Relaxed surfaces of GaMo4S8 (F-43m)

Miller indices refer to the conventional cell with roughly a = 9.7 Å. A slab's termination, or an adsorbate's site, needn't be the most stable one. Unless it was free, the lattice is the bulk crystal's, which may come from another functional.

A (110) slab with N added as an adsorbate (3 Ga, 12 Mo, 1 N and 24 S atoms, net moment 2 μB), relaxed in RPBE with the first 28 atoms held:
40
Lattice="6.9733 0 0 0.156 9.9155 0 0 0 25.4722" pbc="T T F"
S 7.03 3.789 6.078
S 7.103 8.351 6.085
Mo 7.067 6.099 6.739
Ga 0.18 9.907 7.882
S 1.899 1.425 7.966
S 5.146 1.448 7.971
S 5.189 6.219 8.043
Mo 1.391 3.871 8.07
Mo 5.708 3.871 8.082
S 1.953 6.207 8.064
Mo 7.05 5.98 9.498
S 3.55 3.596 9.561
S 3.594 8.619 9.591
S 7.089 8.586 9.887
Mo 3.528 1.011 10.007
S 0.071 3.645 9.953
S 1.718 1.294 11.486
S 5.336 1.348 11.486
Ga 3.563 4.941 11.486
S 1.689 6.316 11.486
S 5.436 6.329 11.486
Mo 2.196 8.898 11.486
Mo 4.999 8.956 11.486
Mo 3.528 1.011 12.966
S 0.071 3.645 13.019
S 7.089 8.586 13.085
S 3.55 3.596 13.411
S 3.594 8.619 13.381
Mo 0.13 5.943 13.468
S 5.089 6.157 14.714
Mo 1.481 3.981 14.855
S 1.909 6.315 14.937
Ga 6.937 0.078 15.024
S 1.846 1.411 14.98
S 4.987 1.325 15.07
Mo 4.913 3.865 15.447
Mo 6.912 6.14 16.112
N 3.446 3.951 16.299
S 6.978 3.83 16.779
S 6.956 8.329 16.825

A (110) slab with N added as an adsorbate (3 Ga, 12 Mo, 1 N and 24 S atoms, net moment 2 μB), relaxed in RPBE with the first 28 atoms held:
40
Lattice="6.9733 0 0 0.156 9.9155 0 0 0 25.4722" pbc="T T F"
S 7.03 3.789 6.078
S 7.103 8.351 6.085
Mo 7.067 6.099 6.739
Ga 0.18 9.907 7.882
S 1.899 1.425 7.966
S 5.146 1.448 7.971
S 5.189 6.219 8.043
Mo 1.391 3.871 8.07
Mo 5.708 3.871 8.082
S 1.953 6.207 8.064
Mo 7.05 5.98 9.498
S 3.55 3.596 9.561
S 3.594 8.619 9.591
S 7.089 8.586 9.887
Mo 3.528 1.011 10.007
S 0.071 3.645 9.953
S 1.718 1.294 11.486
S 5.336 1.348 11.486
Ga 3.563 4.941 11.486
S 1.689 6.316 11.486
S 5.436 6.329 11.486
Mo 2.196 8.898 11.486
Mo 4.999 8.956 11.486
Mo 3.528 1.011 12.966
S 0.071 3.645 13.019
S 7.089 8.586 13.085
S 3.55 3.596 13.411
S 3.594 8.619 13.381
Mo 7.057 5.983 13.521
Mo 1.35 3.809 14.916
Mo 5.75 3.822 14.91
Ga 0.02 0.053 14.993
S 1.912 1.415 14.984
S 5.132 1.445 14.982
S 1.979 6.14 15.013
S 5.169 6.164 15.019
Mo 7.066 6.451 16.318
S 0.14 8.632 16.947
S 0.06 3.623 16.96
N 7.051 5.209 17.638

A (110) slab with N added as an adsorbate (3 Ga, 12 Mo, 1 N and 24 S atoms, net moment 2 μB), relaxed in RPBE with the first 28 atoms held:
40
Lattice="6.9733 0 0 0.156 9.9155 0 0 0 25.4722" pbc="T T F"
S 7.03 3.789 6.078
S 7.103 8.351 6.085
Mo 7.067 6.099 6.739
Ga 0.18 9.907 7.882
S 1.899 1.425 7.966
S 5.146 1.448 7.971
S 5.189 6.219 8.043
Mo 1.391 3.871 8.07
Mo 5.708 3.871 8.082
S 1.953 6.207 8.064
Mo 7.05 5.98 9.498
S 3.55 3.596 9.561
S 3.594 8.619 9.591
S 7.089 8.586 9.887
Mo 3.528 1.011 10.007
S 0.071 3.645 9.953
S 1.718 1.294 11.486
S 5.336 1.348 11.486
Ga 3.563 4.941 11.486
S 1.689 6.316 11.486
S 5.436 6.329 11.486
Mo 2.196 8.898 11.486
Mo 4.999 8.956 11.486
Mo 3.528 1.011 12.966
S 0.071 3.645 13.019
S 7.089 8.586 13.085
S 3.55 3.596 13.411
S 3.594 8.619 13.381
Mo 7.06 5.935 13.577
S 1.943 1.434 14.905
S 5.095 1.45 14.91
Mo 1.368 3.8 14.904
Mo 5.728 3.797 14.896
Ga 0.024 0.103 14.988
S 1.941 6.162 15.122
S 5.23 6.176 15.132
Mo 0.114 6.927 16.46
S 7.019 3.476 16.75
S 0.173 9.134 17.085
N 0.12 6.128 17.912

A (110) slab with N added as an adsorbate (3 Ga, 12 Mo, 1 N and 24 S atoms, net moment 2 μB), relaxed in RPBE with the first 28 atoms held:
40
Lattice="6.9733 0 0 0.156 9.9155 0 0 0 25.4722" pbc="T T F"
S 7.03 3.789 6.078
S 7.103 8.351 6.085
Mo 7.067 6.099 6.739
Ga 0.18 9.907 7.882
S 1.899 1.425 7.966
S 5.146 1.448 7.971
S 5.189 6.219 8.043
Mo 1.391 3.871 8.07
Mo 5.708 3.871 8.082
S 1.953 6.207 8.064
Mo 7.05 5.98 9.498
S 3.55 3.596 9.561
S 3.594 8.619 9.591
S 7.089 8.586 9.887
Mo 3.528 1.011 10.007
S 0.071 3.645 9.953
S 1.718 1.294 11.486
S 5.336 1.348 11.486
Ga 3.563 4.941 11.486
S 1.689 6.316 11.486
S 5.436 6.329 11.486
Mo 2.196 8.898 11.486
Mo 4.999 8.956 11.486
Mo 3.528 1.011 12.966
S 0.071 3.645 13.019
S 7.089 8.586 13.085
S 3.55 3.596 13.411
S 3.594 8.619 13.381
Mo 7.056 5.982 13.448
Mo 1.356 3.907 14.919
Mo 5.75 3.917 14.917
S 1.971 6.194 14.897
S 5.183 6.217 14.911
S 1.892 1.426 15.036
S 5.15 1.457 15.034
Ga 0.016 0.008 15.053
Mo 7.071 6.344 16.233
N 7.102 8.29 16.344
S 0.065 3.959 16.978
S 0.165 7.999 18.015

A (110) slab with N added as an adsorbate (3 Ga, 12 Mo, 1 N and 24 S atoms, net moment 2 μB), relaxed in RPBE with the first 28 atoms held:
40
Lattice="6.9733 0 0 0.156 9.9155 0 0 0 25.4722" pbc="T T F"
S 7.03 3.789 6.078
S 7.103 8.351 6.085
Mo 7.067 6.099 6.739
Ga 0.18 9.907 7.882
S 1.899 1.425 7.966
S 5.146 1.448 7.971
S 5.189 6.219 8.043
Mo 1.391 3.871 8.07
Mo 5.708 3.871 8.082
S 1.953 6.207 8.064
Mo 7.05 5.98 9.498
S 3.55 3.596 9.561
S 3.594 8.619 9.591
S 7.089 8.586 9.887
Mo 3.528 1.011 10.007
S 0.071 3.645 9.953
S 1.718 1.294 11.486
S 5.336 1.348 11.486
Ga 3.563 4.941 11.486
S 1.689 6.316 11.486
S 5.436 6.329 11.486
Mo 2.196 8.898 11.486
Mo 4.999 8.956 11.486
Mo 3.528 1.011 12.966
S 0.071 3.645 13.019
S 7.089 8.586 13.085
S 3.55 3.596 13.411
S 3.594 8.619 13.381
Mo 7.043 5.972 13.469
Mo 5.65 3.874 14.828
S 2.071 6.161 14.757
Mo 1.467 3.781 14.948
S 1.96 1.365 14.971
S 5.168 1.424 15.005
S 5.159 6.218 14.952
Ga 0.192 9.878 15.082
Mo 0.182 6.163 16.068
S 6.962 3.231 16.747
N 1.05 4.541 16.886
S 0.194 8.359 16.89

A (110) slab (3 Ga, 12 Mo and 24 S atoms, net moment 3 μB), relaxed in RPBE with the first 28 atoms held:
39
Lattice="6.9733 0 0 0.156 9.9155 0 0 0 25.4722" pbc="T T F"
S 7.03 3.789 6.078
S 7.103 8.351 6.085
Mo 7.067 6.099 6.739
Ga 0.18 9.907 7.882
S 1.899 1.425 7.966
S 5.146 1.448 7.971
S 5.189 6.219 8.043
Mo 1.391 3.871 8.07
Mo 5.708 3.871 8.082
S 1.953 6.207 8.064
Mo 7.05 5.98 9.498
S 3.55 3.596 9.561
S 3.594 8.619 9.591
S 7.089 8.586 9.887
Mo 3.528 1.011 10.007
S 0.071 3.645 9.953
S 1.718 1.294 11.486
S 5.336 1.348 11.486
Ga 3.563 4.941 11.486
S 1.689 6.316 11.486
S 5.436 6.329 11.486
Mo 2.196 8.898 11.486
Mo 4.999 8.956 11.486
Mo 3.528 1.011 12.966
S 0.071 3.645 13.019
S 7.089 8.586 13.085
S 3.55 3.596 13.411
S 3.594 8.619 13.381
Mo 7.052 5.979 13.477
Mo 1.388 3.869 14.903
Mo 5.707 3.875 14.89
S 1.954 6.205 14.918
S 5.191 6.224 14.924
S 1.896 1.424 15.004
S 5.144 1.448 15.001
Ga 0.175 9.904 15.092
Mo 7.062 6.097 16.236
S 7.024 3.787 16.896
S 7.101 8.354 16.889

A (110) slab with H added as an adsorbate (3 Ga, 1 H, 12 Mo and 24 S atoms, net moment 2 μB), relaxed in RPBE with the first 28 atoms held:
40
Lattice="6.9733 0 0 0.156 9.9155 0 0 0 25.4722" pbc="T T F"
S 7.03 3.789 6.078
S 7.103 8.351 6.085
Mo 7.067 6.099 6.739
Ga 0.18 9.907 7.882
S 1.899 1.425 7.966
S 5.146 1.448 7.971
S 5.189 6.219 8.043
Mo 1.391 3.871 8.07
Mo 5.708 3.871 8.082
S 1.953 6.207 8.064
Mo 7.05 5.98 9.498
S 3.55 3.596 9.561
S 3.594 8.619 9.591
S 7.089 8.586 9.887
Mo 3.528 1.011 10.007
S 0.071 3.645 9.953
S 1.718 1.294 11.486
S 5.336 1.348 11.486
Ga 3.563 4.941 11.486
S 1.689 6.316 11.486
S 5.436 6.329 11.486
Mo 2.196 8.898 11.486
Mo 4.999 8.956 11.486
Mo 3.528 1.011 12.966
S 0.071 3.645 13.019
S 7.089 8.586 13.085
S 3.55 3.596 13.411
S 3.594 8.619 13.381
Mo 7.047 5.972 13.513
Ga 0.028 0.122 14.922
Mo 1.424 3.898 14.882
Mo 5.676 3.898 14.876
S 1.931 1.417 15.006
S 5.115 1.432 15.017
S 1.978 6.225 14.964
S 5.133 6.224 14.953
Mo 7.033 5.902 16.207
S 0.062 3.626 16.838
S 0.174 8.407 16.851
H 5.849 8.667 17.149

A (110) slab with H added as an adsorbate (3 Ga, 1 H, 12 Mo and 24 S atoms, net moment 2 μB), relaxed in RPBE with the first 28 atoms held:
40
Lattice="6.9733 0 0 0.156 9.9155 0 0 0 25.4722" pbc="T T F"
S 7.03 3.789 6.078
S 7.103 8.351 6.085
Mo 7.067 6.099 6.739
Ga 0.18 9.907 7.882
S 1.899 1.425 7.966
S 5.146 1.448 7.971
S 5.189 6.219 8.043
Mo 1.391 3.871 8.07
Mo 5.708 3.871 8.082
S 1.953 6.207 8.064
Mo 7.05 5.98 9.498
S 3.55 3.596 9.561
S 3.594 8.619 9.591
S 7.089 8.586 9.887
Mo 3.528 1.011 10.007
S 0.071 3.645 9.953
S 1.718 1.294 11.486
S 5.336 1.348 11.486
Ga 3.563 4.941 11.486
S 1.689 6.316 11.486
S 5.436 6.329 11.486
Mo 2.196 8.898 11.486
Mo 4.999 8.956 11.486
Mo 3.528 1.011 12.966
S 0.071 3.645 13.019
S 7.089 8.586 13.085
S 3.55 3.596 13.411
S 3.594 8.619 13.381
Mo 7.046 5.982 13.489
S 1.755 1.355 14.918
Mo 5.684 3.915 14.884
Mo 1.441 3.978 14.887
S 5.139 6.23 14.912
S 1.969 6.283 14.91
S 5.074 1.439 15.022
Ga 6.903 9.737 15.144
H 2.429 1.049 16.053
Mo 7.039 6.034 16.186
S 0.089 3.741 16.841
S 7.049 8.34 16.94

A (110) slab with H added as an adsorbate (3 Ga, 1 H, 12 Mo and 24 S atoms, net moment 2 μB), relaxed in RPBE with the first 28 atoms held:
40
Lattice="6.9733 0 0 0.156 9.9155 0 0 0 25.4722" pbc="T T F"
S 7.03 3.789 6.078
S 7.103 8.351 6.085
Mo 7.067 6.099 6.739
Ga 0.18 9.907 7.882
S 1.899 1.425 7.966
S 5.146 1.448 7.971
S 5.189 6.219 8.043
Mo 1.391 3.871 8.07
Mo 5.708 3.871 8.082
S 1.953 6.207 8.064
Mo 7.05 5.98 9.498
S 3.55 3.596 9.561
S 3.594 8.619 9.591
S 7.089 8.586 9.887
Mo 3.528 1.011 10.007
S 0.071 3.645 9.953
S 1.718 1.294 11.486
S 5.336 1.348 11.486
Ga 3.563 4.941 11.486
S 1.689 6.316 11.486
S 5.436 6.329 11.486
Mo 2.196 8.898 11.486
Mo 4.999 8.956 11.486
Mo 3.528 1.011 12.966
S 0.071 3.645 13.019
S 7.089 8.586 13.085
S 3.55 3.596 13.411
S 3.594 8.619 13.381
Mo 7.024 5.962 13.468
Mo 5.732 3.83 14.89
S 1.934 6.245 14.856
S 1.943 1.389 15.022
S 5.168 1.426 15.008
Mo 1.432 3.901 15.006
S 5.205 6.191 14.967
Ga 0.071 0.005 15.071
H 2.728 3.935 16.195
Mo 0.136 6.121 16.24
S 7.006 3.827 16.94
S 0.133 8.365 16.876

A (110) slab with H added as an adsorbate (3 Ga, 1 H, 12 Mo and 24 S atoms, net moment 2 μB), relaxed in RPBE with the first 28 atoms held:
40
Lattice="6.9733 0 0 0.156 9.9155 0 0 0 25.4722" pbc="T T F"
S 7.03 3.789 6.078
S 7.103 8.351 6.085
Mo 7.067 6.099 6.739
Ga 0.18 9.907 7.882
S 1.899 1.425 7.966
S 5.146 1.448 7.971
S 5.189 6.219 8.043
Mo 1.391 3.871 8.07
Mo 5.708 3.871 8.082
S 1.953 6.207 8.064
Mo 7.05 5.98 9.498
S 3.55 3.596 9.561
S 3.594 8.619 9.591
S 7.089 8.586 9.887
Mo 3.528 1.011 10.007
S 0.071 3.645 9.953
S 1.718 1.294 11.486
S 5.336 1.348 11.486
Ga 3.563 4.941 11.486
S 1.689 6.316 11.486
S 5.436 6.329 11.486
Mo 2.196 8.898 11.486
Mo 4.999 8.956 11.486
Mo 3.528 1.011 12.966
S 0.071 3.645 13.019
S 7.089 8.586 13.085
S 3.55 3.596 13.411
S 3.594 8.619 13.381
Mo 7.007 5.989 13.516
S 2.008 6.163 14.832
Mo 1.394 3.856 14.903
Mo 5.712 3.917 14.863
Ga 0.041 0.031 15.045
S 1.925 1.432 15.004
S 5.153 1.456 14.985
S 5.183 6.198 15.062
Mo 0.296 6.173 16.306
S 6.979 3.804 16.859
S 0.19 8.424 16.852
H 1.48 5.846 17.54

A (110) slab with C added as an adsorbate (1 C, 3 Ga, 12 Mo and 24 S atoms, net moment 1 μB), relaxed in RPBE with the first 28 atoms held:
40
Lattice="6.9733 0 0 0.156 9.9155 0 0 0 25.4722" pbc="T T F"
S 7.03 3.789 6.078
S 7.103 8.351 6.085
Mo 7.067 6.099 6.739
Ga 0.18 9.907 7.882
S 1.899 1.425 7.966
S 5.146 1.448 7.971
S 5.189 6.219 8.043
Mo 1.391 3.871 8.07
Mo 5.708 3.871 8.082
S 1.953 6.207 8.064
Mo 7.05 5.98 9.498
S 3.55 3.596 9.561
S 3.594 8.619 9.591
S 7.089 8.586 9.887
Mo 3.528 1.011 10.007
S 0.071 3.645 9.953
S 1.718 1.294 11.486
S 5.336 1.348 11.486
Ga 3.563 4.941 11.486
S 1.689 6.316 11.486
S 5.436 6.329 11.486
Mo 2.196 8.898 11.486
Mo 4.999 8.956 11.486
Mo 3.528 1.011 12.966
S 0.071 3.645 13.019
S 7.089 8.586 13.085
S 3.55 3.596 13.411
S 3.594 8.619 13.381
Mo 7.054 5.973 13.452
S 2.039 6.208 14.846
S 1.944 1.414 14.94
S 5.107 1.443 14.942
Mo 1.413 3.89 14.913
Mo 5.698 3.902 14.91
S 5.108 6.232 14.862
Ga 0.023 0.068 14.967
Mo 7.068 6.453 16.064
C 0.081 4.671 16.695
S 0.056 3.013 16.828
S 0.146 8.59 16.928

A (110) slab with C added as an adsorbate (1 C, 3 Ga, 12 Mo and 24 S atoms, net moment 3 μB), relaxed in RPBE with the first 28 atoms held:
40
Lattice="6.9733 0 0 0.156 9.9155 0 0 0 25.4722" pbc="T T F"
S 7.03 3.789 6.078
S 7.103 8.351 6.085
Mo 7.067 6.099 6.739
Ga 0.18 9.907 7.882
S 1.899 1.425 7.966
S 5.146 1.448 7.971
S 5.189 6.219 8.043
Mo 1.391 3.871 8.07
Mo 5.708 3.871 8.082
S 1.953 6.207 8.064
Mo 7.05 5.98 9.498
S 3.55 3.596 9.561
S 3.594 8.619 9.591
S 7.089 8.586 9.887
Mo 3.528 1.011 10.007
S 0.071 3.645 9.953
S 1.718 1.294 11.486
S 5.336 1.348 11.486
Ga 3.563 4.941 11.486
S 1.689 6.316 11.486
S 5.436 6.329 11.486
Mo 2.196 8.898 11.486
Mo 4.999 8.956 11.486
Mo 3.528 1.011 12.966
S 0.071 3.645 13.019
S 7.089 8.586 13.085
S 3.55 3.596 13.411
S 3.594 8.619 13.381
Mo 7.053 5.971 13.483
Mo 1.578 3.932 14.909
Mo 5.532 3.946 14.904
S 1.956 6.333 14.864
S 5.193 6.352 14.889
Ga 0.017 0.067 15.024
S 1.927 1.362 15.026
S 5.106 1.382 15.046
C 3.556 3.992 15.372
Mo 7.07 6.221 16.165
S 0.068 3.919 16.815
S 0.142 8.403 16.901

A (110) slab with C added as an adsorbate (1 C, 3 Ga, 12 Mo and 24 S atoms, net moment 1 μB), relaxed in RPBE with the first 28 atoms held:
40
Lattice="6.9733 0 0 0.156 9.9155 0 0 0 25.4722" pbc="T T F"
S 7.03 3.789 6.078
S 7.103 8.351 6.085
Mo 7.067 6.099 6.739
Ga 0.18 9.907 7.882
S 1.899 1.425 7.966
S 5.146 1.448 7.971
S 5.189 6.219 8.043
Mo 1.391 3.871 8.07
Mo 5.708 3.871 8.082
S 1.953 6.207 8.064
Mo 7.05 5.98 9.498
S 3.55 3.596 9.561
S 3.594 8.619 9.591
S 7.089 8.586 9.887
Mo 3.528 1.011 10.007
S 0.071 3.645 9.953
S 1.718 1.294 11.486
S 5.336 1.348 11.486
Ga 3.563 4.941 11.486
S 1.689 6.316 11.486
S 5.436 6.329 11.486
Mo 2.196 8.898 11.486
Mo 4.999 8.956 11.486
Mo 3.528 1.011 12.966
S 0.071 3.645 13.019
S 7.089 8.586 13.085
S 3.55 3.596 13.411
S 3.594 8.619 13.381
Mo 7.015 5.963 13.492
S 2.048 6.187 14.7
Mo 5.687 3.792 14.838
S 5.15 1.399 15.008
Mo 1.504 3.781 14.973
S 5.167 6.121 15.03
Ga 0.201 9.902 15.038
S 1.945 1.364 15.058
Mo 0.26 6.12 16.173
C 1.543 4.688 16.762
S 0.323 8.335 16.83
S 6.905 3.705 16.927

A (110) slab with C added as an adsorbate (1 C, 3 Ga, 12 Mo and 24 S atoms, net moment 2.3 μB), relaxed in RPBE with the first 28 atoms held:
40
Lattice="6.9733 0 0 0.156 9.9155 0 0 0 25.4722" pbc="T T F"
S 7.03 3.789 6.078
S 7.103 8.351 6.085
Mo 7.067 6.099 6.739
Ga 0.18 9.907 7.882
S 1.899 1.425 7.966
S 5.146 1.448 7.971
S 5.189 6.219 8.043
Mo 1.391 3.871 8.07
Mo 5.708 3.871 8.082
S 1.953 6.207 8.064
Mo 7.05 5.98 9.498
S 3.55 3.596 9.561
S 3.594 8.619 9.591
S 7.089 8.586 9.887
Mo 3.528 1.011 10.007
S 0.071 3.645 9.953
S 1.718 1.294 11.486
S 5.336 1.348 11.486
Ga 3.563 4.941 11.486
S 1.689 6.316 11.486
S 5.436 6.329 11.486
Mo 2.196 8.898 11.486
Mo 4.999 8.956 11.486
Mo 3.528 1.011 12.966
S 0.071 3.645 13.019
S 7.089 8.586 13.085
S 3.55 3.596 13.411
S 3.594 8.619 13.381
Mo 7.009 5.985 13.498
Mo 1.48 4.006 14.794
Mo 5.616 3.8 14.888
S 5.066 6.136 14.91
S 1.911 6.294 14.968
S 4.857 1.382 15.059
Ga 6.808 9.765 15.221
S 1.242 1.612 16.013
C 0.284 3.076 16.124
Mo 6.945 6.024 16.182
S 6.902 8.234 16.982
S 6.321 3.927 17.337

A (110) slab with C added as an adsorbate (1 C, 3 Ga, 12 Mo and 24 S atoms, net moment 3 μB), relaxed in RPBE with the first 28 atoms held:
40
Lattice="6.9733 0 0 0.156 9.9155 0 0 0 25.4722" pbc="T T F"
S 7.03 3.789 6.078
S 7.103 8.351 6.085
Mo 7.067 6.099 6.739
Ga 0.18 9.907 7.882
S 1.899 1.425 7.966
S 5.146 1.448 7.971
S 5.189 6.219 8.043
Mo 1.391 3.871 8.07
Mo 5.708 3.871 8.082
S 1.953 6.207 8.064
Mo 7.05 5.98 9.498
S 3.55 3.596 9.561
S 3.594 8.619 9.591
S 7.089 8.586 9.887
Mo 3.528 1.011 10.007
S 0.071 3.645 9.953
S 1.718 1.294 11.486
S 5.336 1.348 11.486
Ga 3.563 4.941 11.486
S 1.689 6.316 11.486
S 5.436 6.329 11.486
Mo 2.196 8.898 11.486
Mo 4.999 8.956 11.486
Mo 3.528 1.011 12.966
S 0.071 3.645 13.019
S 7.089 8.586 13.085
S 3.55 3.596 13.411
S 3.594 8.619 13.381
Mo 0.105 5.987 13.479
C 5.04 1.389 14.719
S 5.088 6.132 14.815
Ga 6.719 0.171 14.903
Mo 5.652 3.821 14.937
Mo 1.436 3.936 14.852
S 1.972 6.282 14.931
S 1.773 1.42 14.967
Mo 6.983 6.253 16.13
S 4.781 2.082 16.258
S 6.889 8.43 16.805
S 0.179 4.032 16.908

A (110) slab with C added as an adsorbate (1 C, 3 Ga, 12 Mo and 24 S atoms, net moment 2 μB), relaxed in RPBE with the first 28 atoms held:
40
Lattice="6.9733 0 0 0.156 9.9155 0 0 0 25.4722" pbc="T T F"
S 7.03 3.789 6.078
S 7.103 8.351 6.085
Mo 7.067 6.099 6.739
Ga 0.18 9.907 7.882
S 1.899 1.425 7.966
S 5.146 1.448 7.971
S 5.189 6.219 8.043
Mo 1.391 3.871 8.07
Mo 5.708 3.871 8.082
S 1.953 6.207 8.064
Mo 7.05 5.98 9.498
S 3.55 3.596 9.561
S 3.594 8.619 9.591
S 7.089 8.586 9.887
Mo 3.528 1.011 10.007
S 0.071 3.645 9.953
S 1.718 1.294 11.486
S 5.336 1.348 11.486
Ga 3.563 4.941 11.486
S 1.689 6.316 11.486
S 5.436 6.329 11.486
Mo 2.196 8.898 11.486
Mo 4.999 8.956 11.486
Mo 3.528 1.011 12.966
S 0.071 3.645 13.019
S 7.089 8.586 13.085
S 3.55 3.596 13.411
S 3.594 8.619 13.381
Mo 7.051 5.955 13.541
Ga 0.024 0.166 14.905
S 1.949 1.414 14.939
S 5.092 1.438 14.943
Mo 1.414 3.819 14.893
Mo 5.69 3.824 14.888
S 1.959 6.156 14.997
S 5.172 6.17 14.999
Mo 7.05 5.815 16.333
S 0.06 3.466 16.854
C 0.123 7.617 16.961
S 0.186 9.215 17.233

A (110) slab (3 Ga, 12 Mo and 24 S atoms, net moment 3 μB), relaxed in RPBE with the first 28 atoms held:
39
Lattice="6.9733 0 0 0.156 9.9155 0 0 0 25.4722" pbc="T T F"
S 7.03 3.789 6.078
S 7.103 8.351 6.085
Mo 7.067 6.099 6.739
Ga 0.18 9.907 7.882
S 1.899 1.425 7.966
S 5.146 1.448 7.971
S 5.189 6.219 8.043
Mo 1.391 3.871 8.07
Mo 5.708 3.871 8.082
S 1.953 6.207 8.064
Mo 7.05 5.98 9.498
S 3.55 3.596 9.561
S 3.594 8.619 9.591
S 7.089 8.586 9.887
Mo 3.528 1.011 10.007
S 0.071 3.645 9.953
S 1.718 1.294 11.486
S 5.336 1.348 11.486
Ga 3.563 4.941 11.486
S 1.689 6.316 11.486
S 5.436 6.329 11.486
Mo 2.196 8.898 11.486
Mo 4.999 8.956 11.486
Mo 3.528 1.011 12.966
S 0.071 3.645 13.019
S 7.089 8.586 13.085
S 3.55 3.596 13.411
S 3.594 8.619 13.381
Mo 7.034 5.993 13.487
Mo 5.648 3.879 14.833
S 2.014 6.194 14.841
Mo 1.449 3.874 14.868
S 5.136 6.217 14.937
S 1.901 1.419 14.989
S 5.148 1.434 15
Ga 0.186 9.899 15.1
Mo 0.128 6.088 16.131
S 7.015 3.77 16.779
S 0.168 8.325 16.869
